Relaxed surfaces of BaSi2O5 (P21/c)

Miller indices refer to the conventional cell with roughly a = 5.3 Å, b = 14.2 Å, c = 5.6 Å, beta = 115.6°. A slab's termination, or an adsorbate's site, needn't be the most stable one. Unless it was free, the lattice is the bulk crystal's, which may come from another functional.

A (010) slab (4 Ba, 20 O and 8 Si atoms), relaxed in r2SCAN:
32
Lattice="5.2706 0 0 -2.4086 5.0232 0 0 0 27.8721" pbc="T T F"
O 1.335 1.135 7.928
Ba 3.931 0.672 8.02
O 0.037 3.375 8.374
O 2.804 3.254 8.489
Si 1.376 2.467 8.809
Si -1.153 3.78 9.598
O 2.923 4.864 10.262
O 1.289 2.177 10.407
O 0.073 4.691 10.392
O 4.131 2.341 10.485
Si 0.05 1.268 11.151
Si 0.171 4.985 11.985
O 4.014 0.749 12.287
O 1.214 0.845 12.415
O 0.133 3.628 12.845
Ba 2.743 3.215 12.852
O 2.729 1.395 15.027
Ba 0.119 1.809 15.02
O 1.648 4.178 15.457
O -1.152 4.274 15.586
Si 2.691 0.038 15.888
Si 2.812 3.755 16.721
O -1.269 2.682 17.387
O 2.789 0.332 17.48
O 1.573 2.846 17.465
O -0.061 0.159 17.61
Si 4.015 1.243 18.274
Si 1.486 2.556 19.063
O 0.058 1.769 19.383
O 2.825 1.649 19.499
O 1.527 3.888 19.944
Ba -1.069 4.351 19.852

A (100) slab (12 Ba, 60 O and 24 Si atoms), relaxed in r2SCAN with the first 40 atoms held:
96
Lattice="5.5708 0 0 0 14.2166 0 0 0 30.0951" pbc="T T F"
Si 2.174 2.799 12.081
Si 4.959 4.309 12.081
O 0.684 3.432 12.69
O 3.469 3.676 12.69
O 3.115 10.54 12.653
O 0.33 10.785 12.653
Si 1.625 9.908 13.262
Si 4.41 11.417 13.262
O 2.082 1.649 13.476
O 4.867 5.459 13.476
Ba 4.869 1.072 13.558
Ba 2.084 6.036 13.558
O 0.754 8.644 14.145
O 3.539 12.681 14.145
O 3.728 8.192 14.364
O 0.943 13.133 14.364
O 1.91 10.674 14.764
O 4.695 10.651 14.764
Si 4.928 9.061 14.986
Si 2.143 12.264 14.986
Si 2.162 1.953 15.109
Si 4.948 5.155 15.109
O 2.395 3.543 15.331
O 5.181 3.566 15.331
O 3.362 1.084 15.731
O 0.577 6.025 15.731
O 0.766 1.536 15.951
O 3.551 5.572 15.951
Ba 2.222 8.181 16.537
Ba 5.007 13.144 16.537
O 5.009 8.757 16.619
O 2.223 12.568 16.619
Si 5.466 2.799 16.833
Si 2.68 4.309 16.833
O 3.976 3.432 17.443
O 1.19 3.676 17.443
O 0.836 10.54 17.405
O 3.622 10.785 17.405
Si 4.917 9.908 18.014
Si 2.131 11.417 18.014
O 4.615 10.432 7.886
O 1.83 10.893 7.886
Ba 1.675 1.504 8.739
O 4.206 1.962 8.692
O 1.421 5.147 8.692
Ba 4.46 5.604 8.739
Si 3.175 10.333 8.699
Si 0.39 10.992 8.699
O 2.821 8.835 9.283
O 0.036 12.49 9.283
O 0.387 7.639 9.67
O 3.173 13.686 9.67
O 0.666 10.141 10.029
O 3.451 11.183 10.029
Si 1.422 8.689 10.206
Si 4.207 12.636 10.206
Si 4.415 1.965 10.279
Si 1.629 5.143 10.279
O 1.923 3.55 10.589
O 4.708 3.558 10.589
O 0.083 1.062 10.834
O 2.868 6.046 10.834
O 3.077 1.566 11.254
O 0.291 5.543 11.254
Ba 4.426 8.058 11.778
O 1.707 8.673 11.846
O 4.492 12.652 11.846
Ba 1.64 13.267 11.778
O 5.384 1.564 18.249
O 2.598 5.544 18.249
Ba 2.665 0.95 18.317
Ba 5.45 6.159 18.317
O 4.014 8.674 18.841
O 1.229 12.651 18.841
O 1.437 8.17 19.261
O 4.222 13.155 19.261
O 2.382 10.666 19.506
O 5.168 10.659 19.506
Si 2.676 9.073 19.816
Si 5.461 12.252 19.816
Si 0.098 1.58 19.889
Si 2.883 5.528 19.889
O 0.854 3.033 20.066
O 3.64 4.075 20.066
O 1.133 0.53 20.425
O 3.918 6.578 20.425
O 4.269 1.726 20.812
O 1.484 5.382 20.812
Si 3.915 3.224 21.396
Si 1.13 3.884 21.396
Ba 5.416 8.612 21.356
O 2.884 9.07 21.403
O 0.099 12.255 21.403
Ba 2.63 12.713 21.356
O 2.476 3.324 22.209
O 5.261 3.784 22.209
